Relaxed structures from a DFT study of NH adsorbed on bare CoSi2(111), ending in a Si-Co-Si trilayer

They can include metastable forms and reference structures, such as a clean host or a free molecule. Learned potentials proposed many of the starting structures, and made any amorphous part.

A slab (27 Co, 1 H, 1 N and 54 Si atoms), relaxed in r2SCAN+rVV10 with the first 27 atoms held:
83
Lattice="11.2586 0 0 -5.6293 9.7502 0 0 0 25" pbc="T T F"
Si 0 0 5
Si 3.753 0 5
Si 7.506 0 5
Si -1.876 3.25 5
Si 1.876 3.25 5
Si 5.629 3.25 5
Si -3.753 6.5 5
Si 0 6.5 5
Si 3.753 6.5 5
Co 0 2.167 5.766
Co 3.753 2.167 5.766
Co 7.506 2.167 5.766
Co -1.876 5.417 5.766
Co 1.876 5.417 5.766
Co 5.629 5.417 5.766
Co -3.753 8.667 5.766
Co 0 8.667 5.766
Co 3.753 8.667 5.766
Si 1.876 1.083 6.532
Si 5.629 1.083 6.532
Si 9.382 1.083 6.532
Si 0 4.333 6.532
Si 3.753 4.333 6.532
Si 7.506 4.333 6.532
Si -1.876 7.583 6.532
Si 1.876 7.583 6.532
Si 5.629 7.583 6.532
Si -0.012 2.135 8.04
Si 3.76 2.158 8.042
Si 7.512 2.165 8.034
Si -1.873 5.398 8.034
Si 1.878 5.415 8.047
Si 5.641 5.416 8.04
Si -3.744 8.659 8.033
Si 0.012 8.67 8.038
Si 3.771 8.692 8.046
Co 1.875 1.068 8.84
Co 5.647 1.075 8.848
Co -0.01 4.295 8.826
Co 3.764 4.329 8.842
Co 7.52 4.324 8.847
Co -1.868 7.572 8.827
Co 1.896 7.609 8.837
Co 5.642 7.589 8.846
Co 9.361 1.101 8.909
Si 1.879 3.235 9.622
Si 5.642 3.243 9.64
Si -3.748 6.495 9.632
Si 0.024 6.481 9.585
Si 3.764 6.508 9.629
Si -1.871 9.744 9.608
Si 11.251 0.003 9.653
Si -1.881 3.266 9.715
Si 1.867 9.747 9.711
Si 1.888 1.058 11.139
Si 5.631 1.112 11.131
Si 0.023 4.299 11.106
Si 3.787 4.314 11.13
Si 7.479 4.324 11.123
Si -1.846 7.56 11.082
Si 1.896 7.587 11.13
Si 5.658 7.584 11.145
Si 9.328 1.129 11.222
Co 11.229 0.019 11.944
Co 1.878 3.214 11.915
Co 5.645 3.246 11.948
Co 0.114 6.408 11.858
Co -3.71 6.485 11.937
Co 3.777 6.518 11.92
Co -1.847 9.72 11.899
Co -1.875 3.408 12.08
Co 1.778 9.701 12.065
Si 1.994 5.348 12.505
Si 3.746 2.149 12.584
Si -0.009 2.175 12.607
Si 5.632 5.436 12.597
Si -3.768 8.676 12.582
Si 3.746 8.667 12.602
Si 7.516 2.171 12.664
Si -0.161 8.513 12.793
Si -1.828 5.699 12.882
N -0.613 6.907 13.633
H -0.076 6.615 14.445

A slab (27 Co, 1 H, 1 N and 54 Si atoms), relaxed in r2SCAN+rVV10 with the first 27 atoms held:
83
Lattice="11.2586 0 0 -5.6293 9.7502 0 0 0 25" pbc="T T F"
Si 0 0 5
Si 3.753 0 5
Si 7.506 0 5
Si -1.876 3.25 5
Si 1.876 3.25 5
Si 5.629 3.25 5
Si -3.753 6.5 5
Si 0 6.5 5
Si 3.753 6.5 5
Co 0 2.167 5.766
Co 3.753 2.167 5.766
Co 7.506 2.167 5.766
Co -1.876 5.417 5.766
Co 1.876 5.417 5.766
Co 5.629 5.417 5.766
Co -3.753 8.667 5.766
Co 0 8.667 5.766
Co 3.753 8.667 5.766
Si 1.876 1.083 6.532
Si 5.629 1.083 6.532
Si 9.382 1.083 6.532
Si 0 4.333 6.532
Si 3.753 4.333 6.532
Si 7.506 4.333 6.532
Si -1.876 7.583 6.532
Si 1.876 7.583 6.532
Si 5.629 7.583 6.532
Si -0.001 2.179 8.047
Si 3.755 2.164 8.036
Si 7.501 2.16 8.039
Si -1.881 5.418 8.03
Si 1.885 5.428 8.046
Si 5.636 5.408 8.028
Si -3.746 8.659 8.034
Si -0.004 8.67 8.033
Si 3.753 8.665 8.042
Co 1.881 1.079 8.83
Co 3.767 4.327 8.838
Co 7.506 4.322 8.834
Co -1.863 7.578 8.848
Co 5.633 7.575 8.827
Co 5.627 1.075 8.852
Co 9.377 1.079 8.851
Co 0.004 4.36 8.856
Co 1.865 7.608 8.9
Si 5.64 3.236 9.643
Si -1.871 3.255 9.635
Si 1.881 3.253 9.618
Si 3.785 6.481 9.616
Si 7.504 6.484 9.611
Si -1.876 9.745 9.636
Si 5.631 9.742 9.613
Si 7.499 0.02 9.662
Si 0.001 6.51 9.684
Si 1.879 1.079 11.11
Si 5.604 1.061 11.142
Si 9.367 1.079 11.144
Si 3.78 4.324 11.125
Si 7.51 4.324 11.117
Si 1.949 7.502 11.146
Si -1.893 7.569 11.097
Si 5.643 7.561 11.108
Si 0.001 4.38 11.157
Co 0.019 0.021 11.903
Co 3.724 0.017 11.95
Co 1.866 3.227 11.904
Co 5.641 3.22 11.947
Co -1.852 3.258 11.925
Co 3.765 6.492 11.94
Co 7.512 6.48 11.904
Co 1.882 9.731 11.975
Co 0.029 6.529 12.054
Si 7.555 2.185 12.533
Si -3.809 8.631 12.549
Si 0.002 2.17 12.573
Si 3.724 2.208 12.555
Si 1.945 5.315 12.58
Si -1.883 5.412 12.593
Si 5.643 5.402 12.601
Si 3.895 8.647 12.561
N 1.02 8.187 12.771
Si -0.712 8.413 13.106
H 1.587 7.838 13.546

A slab (27 Co, 1 H, 1 N and 54 Si atoms), relaxed in rev-vdW-DF2 with the first 27 atoms held:
83
Lattice="11.3464 0 0 -5.6732 9.8263 0 0 0 25.195" pbc="T T F"
Si 0 0 5.039
Si 3.782 0 5.039
Si 7.564 0 5.039
Si -1.891 3.275 5.039
Si 1.891 3.275 5.039
Si 5.673 3.275 5.039
Si -3.782 6.551 5.039
Si 0 6.551 5.039
Si 3.782 6.551 5.039
Co 0 2.184 5.811
Co 3.782 2.184 5.811
Co 7.565 2.184 5.811
Co -1.891 5.459 5.811
Co 1.891 5.459 5.811
Co 5.673 5.459 5.811
Co -3.782 8.735 5.811
Co 0 8.735 5.811
Co 3.782 8.735 5.811
Si 1.891 1.091 6.583
Si 5.673 1.091 6.583
Si 9.455 1.091 6.583
Si 0 4.367 6.583
Si 3.782 4.367 6.583
Si 7.564 4.367 6.583
Si -1.891 7.642 6.583
Si 1.891 7.642 6.583
Si 5.673 7.642 6.583
Si 3.785 2.189 8.009
Si -0.013 2.184 8.106
Si 7.583 2.184 8.107
Si -1.888 5.466 8.076
Si 1.9 5.461 8.104
Si 5.668 5.462 8.105
Si -3.801 8.732 8.086
Si 0.023 8.732 8.086
Si 3.785 8.736 8.089
Co 1.935 1.12 8.938
Co 5.635 1.12 8.939
Co -0.032 4.392 8.939
Co 7.6 4.392 8.939
Co -1.889 7.622 8.91
Co 1.901 7.642 8.927
Co 5.669 7.641 8.928
Co 9.458 1.081 8.957
Co 3.784 4.301 8.977
Si -1.889 9.746 9.619
Si 1.801 3.33 9.698
Si 5.767 3.331 9.698
Si 3.785 6.539 9.749
Si 1.898 9.822 9.743
Si 5.671 9.822 9.742
Si 9.456 3.266 9.761
Si 0.009 6.552 9.754
Si 7.559 6.551 9.755
Co 3.784 2.11 10.495
Si 1.791 1.07 11.193
Si 5.78 1.073 11.195
Si 1.938 7.626 11.223
Si 5.634 7.626 11.226
Si -1.889 7.674 11.176
Si 9.459 1.039 11.288
Si 0.024 4.401 11.281
Si 7.546 4.403 11.282
Si 3.786 4.483 11.293
Co 1.975 3.194 12.013
Co 5.593 3.196 12.014
Co -1.89 3.283 12.065
Co 3.784 6.587 12.105
Co -3.764 6.663 12.105
Co -0.01 6.664 12.105
Co -5.581 9.769 12.134
Co 1.804 9.765 12.134
Si -0.008 2.2 12.735
Si 7.573 2.198 12.734
Si -1.888 5.462 12.737
Si -3.455 8.918 12.688
Si -0.332 8.924 12.679
Si 1.846 5.427 12.763
Si 5.721 5.43 12.764
Si 3.785 8.809 12.82
Si 3.784 1.988 12.89
N 3.782 0.047 13.414
H 3.784 0.021 14.446

A slab (27 Co, 1 H, 1 N and 54 Si atoms), relaxed in vdW-DF2 with the first 27 atoms held:
83
Lattice="11.6053 0 0 -5.8027 10.0505 0 0 0 25.77" pbc="T T F"
Si 0 0 5.154
Si 3.869 0 5.154
Si 7.737 0 5.154
Si -1.934 3.35 5.154
Si 1.934 3.35 5.154
Si 5.802 3.35 5.154
Si -3.869 6.7 5.154
Si 0 6.7 5.154
Si 3.869 6.7 5.154
Co 0 2.234 5.944
Co 3.869 2.234 5.944
Co 7.737 2.234 5.944
Co -1.934 5.584 5.944
Co 1.934 5.584 5.944
Co 5.802 5.584 5.944
Co -3.869 8.934 5.944
Co 0 8.934 5.944
Co 3.869 8.934 5.944
Si 1.934 1.116 6.733
Si 5.802 1.116 6.733
Si 9.671 1.116 6.733
Si 0 4.466 6.733
Si 3.869 4.466 6.733
Si 7.737 4.466 6.733
Si -1.934 7.817 6.733
Si 1.934 7.817 6.733
Si 5.802 7.817 6.733
Si 3.87 2.239 8.191
Si -0.019 2.238 8.29
Si 7.761 2.238 8.29
Si -1.931 5.599 8.252
Si 1.943 5.583 8.286
Si 5.798 5.584 8.286
Si -3.891 8.933 8.268
Si 0.027 8.932 8.269
Si 3.872 8.932 8.262
Co 1.973 1.153 9.143
Co 5.769 1.154 9.144
Co -0.036 4.498 9.147
Co 7.778 4.498 9.147
Co -1.932 7.795 9.125
Co 1.946 7.813 9.136
Co 5.798 7.812 9.136
Co 9.674 1.1 9.177
Co 3.871 4.385 9.197
Si -1.931 9.976 9.788
Si 1.838 3.403 9.925
Si 5.903 3.404 9.925
Si 9.672 3.341 9.986
Si -3.868 6.703 9.999
Si 0.005 6.705 9.998
Si 3.871 6.681 9.994
Si -5.8 10.045 9.984
Si 1.936 10.045 9.987
Co 3.869 2.084 10.795
Si 1.814 1.101 11.472
Si 5.927 1.101 11.473
Si 1.993 7.792 11.482
Si 5.752 7.792 11.482
Si -1.93 7.885 11.451
Si 9.675 1.049 11.571
Si 0.025 4.511 11.552
Si 7.718 4.513 11.554
Si 3.873 4.591 11.571
Co 2.006 3.279 12.278
Co 5.735 3.278 12.278
Co -1.933 3.359 12.34
Co 3.872 6.745 12.394
Co -3.846 6.826 12.39
Co -0.011 6.822 12.39
Co -5.698 9.981 12.433
Co 1.836 9.977 12.434
Si 7.75 2.249 13.046
Si -0.014 2.252 13.049
Si -1.932 5.589 13.047
Si -0.355 9.128 13.034
Si 1.88 5.553 13.085
Si 5.86 5.557 13.084
Si -3.526 9.122 13.054
Si 3.872 9.027 13.164
Si 3.87 2.127 13.251
N 3.866 0.004 13.742
H -1.932 10.048 14.768

A slab (27 Co, 1 H, 1 N and 54 Si atoms), relaxed in RPBE with the first 27 atoms held:
83
Lattice="11.4353 0 0 -5.7177 9.9033 0 0 0 25.3925" pbc="T T F"
Si 0 0 5.079
Si 3.812 0 5.079
Si 7.624 0 5.079
Si -1.905 3.301 5.079
Si 1.905 3.301 5.079
Si 5.717 3.301 5.079
Si -3.812 6.602 5.079
Si 0 6.602 5.079
Si 3.812 6.602 5.079
Co 0 2.201 5.856
Co 3.812 2.201 5.856
Co 7.624 2.201 5.856
Co -1.906 5.502 5.856
Co 1.905 5.502 5.856
Co 5.717 5.502 5.856
Co -3.812 8.803 5.856
Co 0 8.803 5.856
Co 3.812 8.803 5.856
Si 1.905 1.1 6.635
Si 5.717 1.1 6.635
Si 9.529 1.1 6.635
Si 0 4.401 6.635
Si 3.812 4.401 6.635
Si 7.624 4.401 6.635
Si -1.906 7.702 6.635
Si 1.905 7.702 6.635
Si 5.717 7.702 6.635
Si 3.814 2.204 8.068
Si -1.904 5.511 8.138
Si -0.014 2.202 8.171
Si 7.643 2.202 8.171
Si 1.915 5.503 8.167
Si 5.711 5.504 8.168
Si -3.833 8.799 8.15
Si 0.024 8.799 8.151
Si 3.814 8.803 8.151
Co 1.947 1.126 9.007
Co 5.682 1.127 9.008
Co 9.533 1.087 9.028
Co 3.813 4.336 9.045
Co -0.031 4.429 9.009
Co 7.658 4.43 9.009
Co -1.904 7.682 8.984
Co 1.918 7.7 8.996
Co 5.71 7.7 8.997
Si -1.903 9.824 9.678
Si 9.53 3.292 9.822
Si 1.811 3.354 9.766
Si 5.815 3.355 9.766
Si 0.013 6.606 9.824
Si 3.814 6.585 9.822
Si 7.615 6.604 9.826
Si 1.911 9.896 9.815
Si 5.718 9.896 9.814
Co 3.813 2.134 10.565
Si 1.808 1.076 11.281
Si 5.823 1.08 11.282
Si -1.905 7.723 11.261
Si 1.956 7.682 11.307
Si 5.674 7.682 11.309
Si 9.533 1.049 11.376
Si 0.022 4.433 11.369
Si 7.606 4.436 11.37
Si 3.814 4.518 11.382
Co 1.989 3.216 12.103
Co 5.637 3.219 12.103
Co -1.905 3.308 12.145
Co 3.813 6.638 12.202
Co -3.801 6.72 12.203
Co -0.005 6.72 12.201
Co -5.624 9.837 12.23
Co 1.816 9.835 12.23
Si -0.357 9.005 12.744
Si -0.009 2.212 12.806
Si 7.633 2.211 12.805
Si -1.904 5.505 12.806
Si 1.864 5.46 12.838
Si 5.761 5.464 12.838
Si -3.459 9 12.752
Si 3.814 8.877 12.893
Si 3.815 1.99 12.969
N 3.812 0.043 13.517
H 3.814 0.014 14.546

A slab (27 Co and 54 Si atoms), relaxed in vdW-DF2 with the first 27 atoms held:
81
Lattice="11.6053 0 0 -5.8027 10.0505 0 0 0 25.77" pbc="T T F"
Si 0 0 5.154
Si 3.869 0 5.154
Si 7.737 0 5.154
Si -1.934 3.35 5.154
Si 1.934 3.35 5.154
Si 5.802 3.35 5.154
Si -3.869 6.7 5.154
Si 0 6.7 5.154
Si 3.869 6.7 5.154
Co 0 2.234 5.944
Co 3.869 2.234 5.944
Co 7.737 2.234 5.944
Co -1.934 5.584 5.944
Co 1.934 5.584 5.944
Co 5.802 5.584 5.944
Co -3.869 8.934 5.944
Co 0 8.934 5.944
Co 3.869 8.934 5.944
Si 1.934 1.116 6.733
Si 5.802 1.116 6.733
Si 9.671 1.116 6.733
Si 0 4.466 6.733
Si 3.869 4.466 6.733
Si 7.737 4.466 6.733
Si -1.934 7.817 6.733
Si 1.934 7.817 6.733
Si 5.802 7.817 6.733
Si 3.872 2.235 8.197
Si -0.009 2.222 8.285
Si 7.753 2.221 8.285
Si -1.932 5.619 8.264
Si 1.932 5.583 8.286
Si 5.81 5.583 8.286
Si -3.882 8.943 8.279
Si 0.02 8.942 8.28
Si 3.872 8.926 8.265
Co 9.675 1.096 9.145
Co -0.044 4.478 9.11
Co 7.786 4.477 9.11
Co 1.935 7.812 9.133
Co 5.81 7.811 9.133
Co 1.985 1.159 9.16
Co 5.761 1.158 9.161
Co 3.871 4.387 9.181
Co -1.931 7.815 9.172
Si -1.93 9.981 9.799
Si 1.848 3.406 9.903
Si 5.893 3.405 9.905
Si 9.674 3.328 9.982
Si 0.002 6.686 9.976
Si 3.871 6.699 9.962
Si 7.742 6.684 9.977
Si -5.793 10.047 9.962
Si 1.932 10.049 9.964
Co 3.873 2.02 10.876
Si 1.83 1.109 11.526
Si 5.914 1.107 11.531
Si 9.678 1.057 11.53
Si 0.01 4.449 11.499
Si 7.739 4.452 11.499
Si 3.874 4.587 11.525
Si 1.94 7.811 11.498
Si 5.806 7.812 11.497
Si -1.928 7.904 11.586
Co 1.985 3.324 12.261
Co 5.76 3.325 12.263
Co 9.674 3.33 12.341
Co -3.832 6.674 12.335
Co -0.026 6.671 12.333
Co 3.874 6.751 12.331
Co -5.745 10.049 12.375
Co 1.889 10.047 12.374
Si -0.021 2.279 13.026
Si 7.761 2.279 13.025
Si -1.932 5.53 13.023
Si 1.915 5.595 13.022
Si 5.827 5.595 13.021
Si -3.979 8.797 13.095
Si 0.1 8.807 13.081
Si 3.871 8.986 13.093
Si 3.872 2.691 13.367
